Relaxed structures: amorphous SiO2/HfO2 with an oxide layer of 75% In and 25% Nb

Each slab has the added oxide between SiO2 below and HfO2 above. Learned potentials melted, quenched and relaxed it. DFT then relaxed only its middle, for up to 12 steps.

A slab (Hf24In6Nb2O110Si24), relaxed in r2SCAN:
166
Lattice="10.5 0 0 0 10.5 0 0 0 29" pbc="T T F"
O 1.498 8.148 5.028
O 9.318 9.075 5.13
O 4.139 8.991 5.157
O 3.448 6.298 5.448
O 6.758 9.815 5.397
Si 2.994 7.885 5.631
Si 0.307 8.926 5.819
O 0.81 10.486 5.922
Si 5.265 9.789 6.083
Si 8.231 9.89 6.056
O 5.073 0.924 6.258
O 8.931 0.849 6.447
O 4.364 3.748 6.488
O 0.397 2.699 6.7
Si 3.603 5.219 6.708
Si 0.012 1.104 6.81
Si 4.455 2.186 7.095
O 2.082 4.79 7.139
O 2.825 8.132 7.238
O 10.45 8.149 7.237
O 2.952 1.601 7.293
O 5.263 8.869 7.461
O 8.076 9.159 7.489
Si 1.056 3.74 7.809
O 4.382 6.175 7.816
O 8.307 6.559 7.908
Si 4.171 7.804 8.097
Si 9.045 8.014 8.067
O 0.596 0.721 8.308
O 5.297 2.321 8.494
Si 2.056 1.378 8.626
O 6.665 4.502 8.609
O 10.365 4.466 8.615
O 1.799 2.927 9.021
Si 7.518 5.78 9.107
Si 5.728 3.492 9.499
O 9.346 8.397 9.599
O 4.188 8.002 9.691
O 6.553 6.882 9.807
O 2.832 0.6 9.851
O 4.331 4.246 9.902
Si 9.841 4.296 10.191
O 8.521 5.246 10.241
O 2.365 6.034 10.527
O 9.597 2.765 10.56
Si 5.311 7.363 10.69
O 6.449 2.848 10.761
O 0.663 10.148 10.772
Si 3.598 5.093 11.046
Si 9.977 8.997 10.951
Si 1.997 0.42 11.23
O 0.237 5.064 11.361
O 0.29 7.72 11.545
O 1.522 1.957 11.642
O 4.702 6.161 11.601
Si 1.17 6.371 11.605
O 5.744 8.535 11.703
O 8.926 9.88 11.794
In 9.727 1.301 11.987
O 3.051 4.073 12.191
In 6.442 2.064 12.575
O 2.531 10.308 12.639
Si 2.037 3.015 12.825
O 1.974 6.554 13.015
O 8.473 2.563 13.203
O 6.045 0.193 13.35
O 0.694 3.611 13.526
Nb 5.705 8.91 13.529
O 0.291 0.815 13.825
O 2.702 2.032 13.927
O 5.5 3.224 13.903
Si 1.914 0.576 14.009
O 3.929 8.324 13.977
Si 2.925 7.031 14.243
O 7.046 7.85 14.153
Nb 9.511 3.648 14.431
O 3.955 5.864 14.681
O 7.6 4.382 15.046
O 9.851 5.46 15.002
Si 6.355 3.281 15.236
O 7.024 1.81 15.542
In 7.748 6.483 15.541
O 1.922 7.287 15.508
O 1.999 10.488 15.5
O 9.758 2.729 15.968
In 0.235 0.745 16.289
O 6.219 9.834 16.418
O 5.49 3.847 16.488
Hf 0.642 6.079 16.481
Si 7.283 0.558 16.576
Hf 4.278 5.565 16.59
O 8.831 10.466 16.623
O 6.013 6.851 16.702
O 9.225 7.313 16.716
O 2.31 4.834 16.768
O 7.088 1.392 18.003
O 0.666 1.999 18.024
O 3.827 7.161 17.975
Hf 5.675 8.495 17.963
O 0.131 4.838 18.098
O 0.795 7.279 18.171
O 0.638 9.827 18.165
O 4.107 2.051 18.266
O 7.555 4.312 18.35
Hf 9.427 8.569 18.296
O 4.017 9.7 18.306
In 9.363 3.221 18.391
In 2.356 3.29 18.399
O 4.266 4.615 18.473
O 7.522 9.14 18.561
Hf 5.782 3.145 18.656
Hf 2.353 8.55 18.663
O 5.948 6.976 19.524
O 9.149 7.01 19.593
Hf 7.492 0.353 19.833
Hf 0.557 0.702 19.802
Hf 4.071 0.674 19.802
O 9.191 1.667 19.751
Hf 0.533 5.884 19.822
Hf 7.577 5.708 19.855
Hf 4.113 6.013 19.866
O 2.273 1.747 20.036
O 5.869 1.772 20.132
O 2.19 4.594 20.141
O 2.377 7.126 20.111
O 9.396 9.721 20.225
O 5.841 4.504 20.329
O 9.364 4.559 20.334
O 2.257 9.759 20.265
O 5.733 9.751 20.263
O 0.556 0.411 21.933
O 4.041 0.403 21.927
O 7.561 0.405 21.932
O 0.557 5.66 21.927
O 4.057 5.656 21.931
O 7.539 5.659 21.932
O 0.551 3.137 22.13
O 4.05 3.127 22.114
O 7.545 3.133 22.12
O 0.556 8.383 22.12
O 4.054 8.379 22.122
O 7.557 8.383 22.13
Hf 9.298 4.248 22.413
Hf 2.304 4.25 22.411
Hf 5.796 4.252 22.415
Hf 2.304 9.501 22.413
Hf 5.803 9.494 22.411
Hf 9.307 9.502 22.419
Hf 0.552 1.664 23.516
Hf 4.048 1.663 23.508
Hf 7.548 1.666 23.511
Hf 0.556 6.916 23.51
Hf 4.053 6.913 23.515
Hf 7.552 6.912 23.516
O 2.3 0.372 23.888
O 5.798 0.372 23.875
O 9.306 0.374 23.89
O 2.305 2.815 23.939
O 5.795 2.813 23.939
O 9.294 2.813 23.938
O 2.305 5.623 23.882
O 5.798 5.62 23.893
O 9.301 5.623 23.879
O 2.303 8.065 23.94
O 5.802 8.062 23.942
O 9.308 8.063 23.942

A slab (Hf24In6Nb2O110Si24), relaxed in r2SCAN:
166
Lattice="10.5 0 0 0 10.5 0 0 0 29" pbc="T T F"
O 9.98 6.447 5.098
O 8.835 9.25 5.119
O 1.002 4.284 5.444
O 8.344 1.584 5.526
Si 9.176 7.733 5.737
O 8.813 4.104 5.84
O 4.013 0.08 5.9
O 3.7 4.014 5.862
Si 10.143 5.045 5.939
O 7.734 7.048 5.929
O 5.351 8.254 5.893
Si 8.335 0.041 6.048
O 2.123 1.965 5.965
O 6.27 3.27 6.11
Si 2.203 3.553 6.27
O 1.362 9.98 6.324
Si 7.845 2.907 6.361
O 6.756 10.362 6.387
O 5.545 5.747 6.48
Si 5.262 9.753 6.516
Si 2.582 0.539 6.552
Si 6.294 7.138 6.61
Si 5.084 4.227 6.678
O 10.095 8.07 7.033
O 9.394 0.018 7.303
Si 0.196 9.522 7.389
O 10.331 5.324 7.541
O 1.98 3.914 7.858
O 7.871 2.614 7.976
O 4.989 9.603 8.103
O 2.798 0.661 8.152
O 4.756 4.007 8.248
O 6.611 7.559 8.157
Si 0.583 4.335 8.588
O 10.26 2.956 8.76
O 0.914 9.46 8.838
Si 5.532 8.401 9.038
Si 8.727 3.006 9.254
Si 2.036 0.01 9.448
O 4.271 7.489 9.511
Si 4.595 3.741 9.85
O 8.496 4.535 9.774
O 0.582 5.174 9.967
O 3.745 2.44 10.188
O 8.393 1.826 10.287
O 1.118 0.993 10.405
O 6.343 8.877 10.363
O 4 5.112 10.52
O 3.173 9.94 10.459
Si 9.588 5.409 10.664
O 5.99 3.519 10.768
O 9.193 6.961 10.755
Si 3.987 6.67 10.871
In 3.93 0.947 11.572
O 2.624 7.084 11.677
Si 8.502 1.208 11.752
O 8.286 10.146 11.808
O 5.186 7.111 11.934
Si 6.163 8.453 11.901
Si 0.826 0.796 11.998
O 9.71 4.608 12.039
In 9.559 8.485 12.012
Si 6.141 3.214 12.346
O 9.958 1.657 12.397
O 0.621 9.758 12.407
O 7.433 2.171 12.635
O 5.39 9.756 12.613
O 2.14 1.51 12.737
O 4.742 2.522 12.925
O 2.397 4.809 12.853
Si 1.912 6.351 12.922
O 7.358 7.932 12.909
O 0.341 6.795 13.136
O 6.704 4.455 13.238
In 8.911 3.813 13.605
Hf 2.767 3.194 13.85
In 6.771 6.322 14.17
O 0.66 3.59 14.354
O 2.258 6.785 14.501
O 7.243 0.037 14.633
Nb 5.57 9.735 14.593
O 3.803 10.369 14.645
O 8.765 5.731 14.813
O 5.405 7.841 14.993
O 10.035 0.899 15.194
Hf 0.128 6.747 15.212
O 9.987 8.651 15.207
O 3.94 4.03 15.266
O 2.156 1.919 15.603
O 8.707 3.091 15.628
Nb 0.372 2.498 15.846
In 3.575 7.201 15.996
Si 10.105 10.013 16.04
O 6.478 5.223 16.051
In 7.469 1.314 16.241
O 5.51 0.336 16.387
O 0.114 5.038 16.509
Hf 3.492 0.496 16.559
Hf 8.373 4.869 16.809
Hf 4.934 4.161 16.934
O 1.409 7.268 16.906
O 0.98 10.104 16.889
O 3.447 8.936 17.049
O 9.055 6.872 17.124
O 8.768 10.159 17.075
O 3.943 2.316 17.436
O 6.82 2.935 17.496
O 3.904 5.835 17.541
O 0.095 2.424 17.692
O 6.6 7.795 18.036
Hf 8.504 8.419 18.197
Hf 0.384 6.223 18.327
Hf 1.872 8.963 18.322
O 2.925 0.241 18.654
O 9.416 4.784 18.718
O 6.861 5.181 18.758
O 10.416 8.288 18.797
O 4.535 4 19.164
O 1.542 4.756 19.253
Si 6.634 6.733 19.264
Hf 3.488 2.05 19.365
Hf 6.747 3.233 19.543
Hf 10.445 3.248 19.513
Hf 3.424 5.669 19.543
O 2.111 7.251 19.529
O 8.561 2.412 19.926
O 8.098 7.24 19.9
O 5.369 1.816 20.034
O 1.596 2.165 20.049
O 5.168 6.769 20.011
O 3.361 3.417 21.656
O 6.865 3.422 21.658
O 10.362 3.419 21.652
O 3.376 8.671 21.663
O 6.871 8.673 21.668
O 10.367 8.668 21.665
O 10.367 0.894 21.847
O 3.367 0.895 21.853
O 6.867 0.899 21.86
O 3.367 6.148 21.851
O 6.867 6.149 21.858
O 10.367 6.147 21.851
Hf 1.616 2.013 22.137
Hf 5.116 2.013 22.144
Hf 8.618 2.014 22.141
Hf 1.618 7.264 22.146
Hf 5.119 7.265 22.15
Hf 8.618 7.267 22.151
Hf 3.363 4.678 23.237
Hf 6.865 4.678 23.242
Hf 10.365 4.677 23.235
Hf 3.368 9.929 23.245
Hf 6.869 9.931 23.249
Hf 10.369 9.931 23.243
O 1.614 3.388 23.606
O 5.114 3.388 23.611
O 8.616 3.389 23.61
O 1.62 8.639 23.615
O 5.119 8.641 23.619
O 8.619 8.64 23.623
O 1.615 0.581 23.668
O 5.115 0.581 23.673
O 8.622 0.582 23.67
O 1.616 5.827 23.666
O 5.113 5.827 23.673
O 8.618 5.829 23.671

A slab (Hf24In6Nb2O110Si24), relaxed in r2SCAN:
166
Lattice="10.5 0 0 0 10.5 0 0 0 29" pbc="T T F"
O 6.786 10.088 5.18
O 1.712 0.873 5.308
O 9.535 0.22 5.385
O 4.285 0.281 5.373
O 4.627 8.132 5.439
O 7.779 2.079 5.739
O 3.583 2.873 5.732
O 4.343 5.45 5.687
O 2.183 6.984 5.755
Si 5.308 9.598 5.791
Si 8.001 0.454 5.918
Si 3.167 1.306 5.941
Si 0.483 0.132 6.12
O 9.868 6.897 6.064
Si 3.774 6.914 6.151
O 8.024 4.979 6.331
O 0.832 9.074 6.393
Si 4.42 4.039 6.515
Si 0.841 7.464 6.542
Si 7.532 3.424 6.663
O 5.934 3.531 6.721
Si 8.569 6.41 6.954
O 7.524 7.674 7.195
O 5.565 9.463 7.388
O 7.997 10.326 7.447
O 3.092 1.121 7.546
O 0.487 0.898 7.567
O 3.866 6.94 7.795
Si 7.041 9.083 7.949
O 8.294 2.97 8.014
O 3.903 4.361 8.029
O 1.005 6.893 8.066
Si 1.804 0.98 8.511
O 9.058 6.115 8.464
Si 3.947 5.738 8.902
O 1.858 2.258 9.543
O 7.076 9.005 9.54
O 1.939 10.248 9.538
Si 8.599 2.791 9.574
Si 1.308 6.699 9.645
O 5.356 5.724 9.654
O 9.59 1.526 9.835
O 2.611 5.762 9.793
Si 9.105 5.66 9.991
O 9.388 4.084 10.104
O 7.307 2.639 10.538
O 0 6.29 10.505
O 1.753 7.972 10.519
O 7.767 6.129 10.755
Si 1.459 9.495 10.879
Si 6.133 6.148 11.012
Si 2.169 2.364 11.124
Si 6.484 9.039 11.069
O 10.364 9.863 11.139
O 5.4 10.252 11.177
Si 9.905 0.917 11.292
O 5.647 7.673 11.299
O 3.49 1.574 11.628
O 2.169 3.886 11.599
O 0.802 1.674 11.914
O 7.668 9.113 12.118
O 8.634 1.179 12.222
Si 7.441 2.334 12.158
O 5.748 5.218 12.224
Si 4.796 0.791 12.267
O 2.187 9.685 12.296
O 5.968 1.86 12.609
O 7.995 3.453 13.136
Si 1.937 4.582 13.056
O 0.339 4.905 13.201
O 2.8 5.932 13.249
In 2.239 7.911 13.3
In 9.016 8.681 13.504
O 4.462 0.068 13.666
In 6.963 5.029 13.826
O 0.241 7.501 13.788
O 8.587 6.321 14.001
O 2.302 3.325 14.09
O 10.077 0.008 14.225
In 1.058 1.517 14.166
Si 10.168 5.989 14.222
O 3.061 8.481 15.088
O 5.505 5.117 15.25
O 8.304 9.161 15.374
O 2.376 0.832 15.596
In 3.887 3.627 15.59
Hf 4.127 10.264 15.56
O 0.096 5.533 15.703
In 4.256 6.812 15.673
O 4.895 1.857 15.826
O 5.481 8.55 15.908
Nb 9.089 0.247 15.969
O 7.705 1.478 16.006
O 10.491 1.855 16.015
O 2.866 5.32 16.052
Hf 6.194 1.914 17.342
Hf 1.254 5.407 17.303
Hf 1.375 1.433 17.434
O 0 10.1 17.365
O 5.316 10.492 17.447
O 2.382 3.203 17.527
O 5.076 3.78 17.616
Hf 6.459 8.652 17.638
O 5.161 6.583 17.654
O 2.536 7.132 17.733
O 7.937 10.117 17.703
O 7.545 3.556 17.844
O 7.612 6.812 17.798
O 2.648 10.257 17.798
O 0.054 7.025 17.91
Hf 1.269 8.655 18.231
Nb 6.453 5.183 18.268
O 10.471 4.436 18.543
O 10.312 1.651 18.861
O 5.093 1.771 19.174
Hf 9.073 3.284 19.225
Hf 3.7 3.354 19.191
O 5.109 8.659 19.182
Hf 4.066 10.488 19.235
Hf 3.881 6.911 19.253
Hf 9.061 7.059 19.251
Hf 9.154 10.44 19.256
O 2.687 5.165 19.594
O 2.607 1.631 19.674
O 7.904 1.565 19.731
O 5.327 5.19 19.724
O 7.987 5.202 19.704
O 7.833 8.618 19.706
O 10.367 8.787 19.653
O 2.628 8.624 19.779
O 3.788 3.401 21.364
O 9.039 3.397 21.36
O 3.788 6.899 21.363
O 9.037 6.895 21.361
O 3.788 10.398 21.363
O 9.037 10.395 21.361
O 1.259 3.397 21.559
O 6.51 3.396 21.558
O 1.26 6.898 21.558
O 6.509 6.896 21.556
O 1.26 10.398 21.559
O 6.508 10.396 21.556
Hf 2.372 1.648 21.847
Hf 7.622 1.646 21.843
Hf 2.372 5.149 21.847
Hf 7.623 5.146 21.843
Hf 2.374 8.648 21.846
Hf 7.622 8.647 21.844
Hf 5.037 3.396 22.948
Hf 10.285 3.396 22.947
Hf 5.036 6.896 22.947
Hf 10.285 6.895 22.947
Hf 5.036 10.395 22.948
Hf 10.286 10.395 22.948
O 3.739 1.649 23.321
O 8.988 1.649 23.319
O 8.988 5.148 23.32
O 3.739 5.153 23.323
O 3.739 8.649 23.322
O 8.988 8.647 23.319
O 0.93 1.646 23.371
O 6.181 1.646 23.369
O 0.929 5.146 23.369
O 6.181 5.145 23.369
O 0.93 8.647 23.371
O 6.182 8.645 23.367

A slab (Hf24In6Nb2O110Si24), relaxed in r2SCAN:
166
Lattice="10.5 0 0 0 10.5 0 0 0 29" pbc="T T F"
O 10.209 9.089 5.196
O 7.659 10.104 5.186
O 9.969 1.146 5.283
O 5.818 1.536 5.301
O 5.078 9.391 5.261
O 4.571 6.675 5.377
O 2.568 8.235 5.396
O 1.618 2.688 5.546
O 4.926 4.071 5.748
Si 9.177 10.267 5.716
Si 6.171 0 5.762
O 2.42 5.132 5.787
O 7.561 3.459 5.935
Si 4.148 8.184 5.85
Si 1.2 8.951 5.91
O 1.77 10.483 5.922
Si 0.911 1.338 6.052
Si 6.017 2.934 6.14
Si 4.015 5.354 6.165
Si 1.333 4.062 6.381
O 10.188 4.301 6.388
Si 8.727 3.839 7.025
O 0.701 8.116 7.214
O 6.209 0.022 7.392
O 9.097 10.41 7.356
O 4.386 8.223 7.473
O 0.667 1.459 7.652
O 5.759 2.565 7.711
O 4.184 5.686 7.774
O 1.819 3.884 7.902
O 8.077 5.046 7.886
O 8.884 2.545 7.998
Si 9.695 1.157 8.242
Si 5.887 1.155 8.502
Si 4.749 7.035 8.533
O 6.361 6.863 8.743
Si 0.97 7.788 8.749
O 0.821 6.141 8.911
Si 7.727 6.141 9.089
Si 1.366 4.63 9.242
O 2.433 8.155 9.319
O 8.591 7.505 9.393
O 9.6 0.776 9.746
O 0.174 8.637 9.853
O 5.625 0.89 9.964
O 0.194 3.819 10.063
O 2.723 4.475 10.101
O 4.435 7.176 10.132
O 7.751 5.349 10.52
Si 9.356 8.223 10.666
Si 3.04 7.688 10.771
Si 9.206 0.743 11.306
O 2.283 6.459 11.531
O 9.062 9.593 11.526
Si 0.105 3.377 11.647
O 7.877 1.476 11.708
Si 2.655 4.877 11.662
O 9.465 6.979 11.726
O 10.439 1.766 11.902
Si 8.558 5.634 11.897
O 3.08 8.833 11.909
O 1.454 3.985 12.33
O 9.361 4.243 12.288
O 4.017 4.527 12.402
O 7.659 5.813 13.237
In 6.716 1.251 13.339
Si 2.702 8.815 13.512
O 6.033 3.288 13.552
Si 4.483 3.731 13.75
O 1.332 9.752 13.738
O 6.373 9.852 13.813
O 3.695 2.323 13.923
O 2.636 7.299 14.068
O 3.709 9.822 14.329
Hf 2.232 1.083 14.368
In 7.907 3.987 14.449
O 8.079 2.025 14.757
O 0.942 2.522 14.787
O 4.174 4.824 14.928
In 7.79 7.026 14.945
O 9.78 7.638 14.957
O 9.784 4.465 15.518
Hf 5.475 9.562 15.539
O 4.765 7.527 15.618
Nb 3.392 6.409 15.696
In 0.33 9.328 15.7
O 9.579 0.396 15.848
Si 0.585 3.58 15.917
O 7.229 5.238 15.916
O 7.171 8.539 16.042
O 2.139 0.55 16.189
O 6.243 0.815 16.171
O 1.688 4.795 16.181
In 0.003 6.34 16.352
O 1.755 7.829 16.39
Nb 8.048 1.115 16.61
O 0.569 2.976 17.496
O 8.389 2.694 17.616
O 3.44 6.062 17.62
O 8.767 6.769 17.638
O 5.425 9.31 17.703
O 5.717 3.394 17.76
Hf 7.159 4.684 17.91
O 0.412 9.85 17.938
O 8.129 10.149 17.983
Hf 1.736 1.113 18.085
O 6.152 6.44 18.072
Hf 7.205 8.23 18.127
O 0.797 6.257 18.297
O 3.018 2.653 18.421
Hf 2.057 4.551 18.434
In 1.899 8.29 18.451
O 2.967 10.321 18.807
Hf 4.789 3.006 19.441
O 8.682 4.694 19.36
Hf 9.642 2.859 19.507
Hf 4.693 6.376 19.482
Hf 9.713 6.526 19.547
Hf 4.722 9.784 19.509
Hf 9.578 10.025 19.547
O 3.511 7.979 19.64
O 8.567 8.221 19.7
O 0.647 1.26 19.814
O 3.491 4.733 19.782
O 5.508 1.146 19.892
O 8.643 1.254 19.945
O 0.719 4.375 19.955
O 6.031 4.643 19.969
O 0.552 8.18 20.037
O 6.002 8.171 19.976
O 4.747 2.897 21.629
O 9.997 2.895 21.625
O 4.75 6.396 21.628
O 10.002 6.398 21.627
O 4.75 9.898 21.629
O 10 9.899 21.628
O 2.025 2.897 21.827
O 7.276 2.896 21.824
O 2.029 6.395 21.825
O 7.278 6.396 21.822
O 2.028 9.897 21.825
O 7.277 9.896 21.831
Hf 0.915 1.145 22.11
Hf 6.165 1.146 22.114
Hf 0.915 4.646 22.112
Hf 6.164 4.646 22.111
Hf 0.917 8.146 22.111
Hf 6.166 8.146 22.113
Hf 3.5 2.896 23.216
Hf 8.752 2.895 23.212
Hf 3.503 6.394 23.215
Hf 8.751 6.395 23.213
Hf 3.502 9.896 23.214
Hf 8.755 9.895 23.216
O 2.357 1.146 23.638
O 4.798 1.148 23.587
O 7.609 1.148 23.64
O 10.05 1.147 23.584
O 2.356 4.647 23.64
O 4.798 4.645 23.585
O 7.606 4.646 23.635
O 10.047 4.646 23.582
O 2.358 8.147 23.637
O 4.799 8.144 23.585
O 7.608 8.143 23.639
O 10.049 8.147 23.584

A slab (Hf24In6Nb2O110Si24), relaxed in r2SCAN:
166
Lattice="10.5 0 0 0 10.5 0 0 0 30" pbc="T T F"
O 7.376 3.233 5.345
O 6.539 0.26 5.753
Si 7.037 1.801 6.13
O 9.09 5.178 6.245
O 6.461 5.6 6.299
Si 7.638 4.477 6.386
O 8.537 1.467 6.658
O 10.352 9.984 6.714
O 4.227 7.091 6.759
O 6.605 8.215 6.817
O 0.634 2.072 6.938
O 5.668 2.308 6.87
O 10.481 7.232 6.973
Si 6.073 9.755 6.969
Si 5.798 6.813 7.128
O 4.453 9.65 7.106
Si 9.944 0.983 7.244
O 2.06 8.692 7.24
O 3.15 3.108 7.335
O 0.946 4.693 7.347
Si 10.15 5.696 7.37
Si 0.469 8.68 7.49
Si 3.575 8.362 7.576
Si 1.544 3.213 7.676
O 7.687 3.846 7.884
Si 4.573 2.698 7.996
O 6.627 10.364 8.385
O 5.784 6.479 8.735
O 9.738 0.863 8.845
O 5.279 3.87 8.91
O 9.519 5.755 8.864
O 4.537 1.378 8.952
O 0.088 8.867 9.072
O 3.736 7.984 9.165
O 1.504 2.949 9.264
Si 6.876 3.673 9.268
Si 5.978 0.838 9.517
O 6.976 2.124 9.734
Si 4.685 6.877 9.886
Si 10.015 10.151 9.873
O 7.541 4.662 10.33
Si 8.722 5.803 10.259
O 3.738 5.704 10.403
O 7.998 7.225 10.514
O 8.583 9.85 10.537
Si 1.197 3.13 10.844
O 6.045 0.087 10.947
O 0.562 0.067 10.979
O 10.084 2.788 11.126
O 5.485 7.448 11.201
O 1.59 4.61 11.346
Si 7.497 10.272 11.629
O 2.038 2.042 11.725
O 9.523 5.53 11.668
Si 2.918 5.479 11.815
Si 6.996 7.434 11.784
Si 1.313 0.679 12.298
O 8.07 1.116 12.381
Si 9.352 2.146 12.441
O 2.55 6.886 12.505
O 7.248 8.895 12.495
O 3.848 4.561 12.755
O 7.296 6.175 12.823
O 2.217 10.022 12.836
Si 8.631 5.209 12.982
O 0.014 1.279 13.198
O 8.752 3.523 13.215
In 3.189 8.455 13.627
In 3.214 3.516 14.305
O 9.132 5.528 14.504
O 4.577 10.092 14.54
O 2.646 1.572 14.551
O 1.099 3.837 14.717
O 4.733 7.442 14.775
O 5.001 2.179 15.136
Si 3.929 0.922 15.265
O 8 8.679 15.324
Nb 9.938 3.819 15.384
O 2.144 8.675 15.427
O 9.245 2.101 15.646
O 4.563 4.823 15.669
In 5.979 9.052 15.661
In 8.784 0.082 15.953
Si 4.732 6.408 16.049
In 8.294 6.742 16.121
O 10.323 7.356 16.232
In 5.872 3.324 16.541
O 7.376 4.715 16.718
O 6.86 0.185 16.757
O 3.635 0.576 16.831
O 6.15 6.959 16.819
Nb 1.127 8.391 16.848
O 10.168 4.742 16.937
O 0.029 10.056 16.936
O 3.527 6.713 17.11
O 5.654 2.168 18.301
O 8.634 6.775 18.345
O 5.028 4.716 18.548
O 1.379 6.911 18.471
O 1.524 1.494 18.648
O 8.69 1.533 18.589
O 1.772 9.409 18.592
Hf 3.275 0.379 18.741
O 1.647 4.333 18.664
Hf 6.989 5.494 18.664
O 8.558 9.552 18.716
O 5.106 9.765 18.712
Hf 6.892 0.457 18.827
Hf 3.176 5.636 18.784
Hf 10.336 0.367 18.948
O 8.609 4.317 18.949
Hf 10.323 5.48 18.882
O 6.615 7.162 19.864
O 3.538 1.884 20.094
Hf 5.177 3.15 20.097
O 3.451 7.145 20.082
Hf 8.491 8.157 20.075
Hf 8.625 2.838 20.238
Hf 1.65 2.937 20.155
Hf 1.544 8.174 20.203
Hf 5.073 8.466 20.229
O 10.245 7.069 20.34
O 6.838 1.826 20.441
O 10.378 1.815 20.474
O 10.482 4.348 20.615
O 3.377 4.383 20.596
O 6.755 4.458 20.568
O 3.298 9.645 20.626
O 6.853 9.606 20.628
O 10.459 9.599 20.56
O 1.616 3.232 22.275
O 5.11 3.233 22.274
O 8.613 3.238 22.269
O 1.61 8.484 22.272
O 5.119 8.485 22.27
O 8.609 8.486 22.272
O 1.612 0.509 22.472
O 5.115 0.509 22.465
O 8.613 0.514 22.456
O 1.615 5.758 22.467
O 5.113 5.761 22.463
O 8.612 5.761 22.465
Hf 3.364 4.644 22.759
Hf 6.862 4.645 22.754
Hf 10.363 4.647 22.755
Hf 3.362 9.896 22.755
Hf 6.865 9.893 22.754
Hf 10.36 9.896 22.756
Hf 1.613 1.982 23.859
Hf 5.115 1.978 23.856
Hf 8.613 1.98 23.851
Hf 1.613 7.23 23.855
Hf 5.114 7.23 23.854
Hf 8.612 7.23 23.856
O 3.362 3.272 24.233
O 6.861 3.271 24.225
O 10.361 3.273 24.226
O 3.363 8.523 24.224
O 6.862 8.522 24.23
O 10.358 8.523 24.227
O 3.364 0.831 24.282
O 6.867 0.829 24.279
O 10.358 0.832 24.282
O 3.365 6.082 24.283
O 6.861 6.079 24.282
O 10.363 6.082 24.281
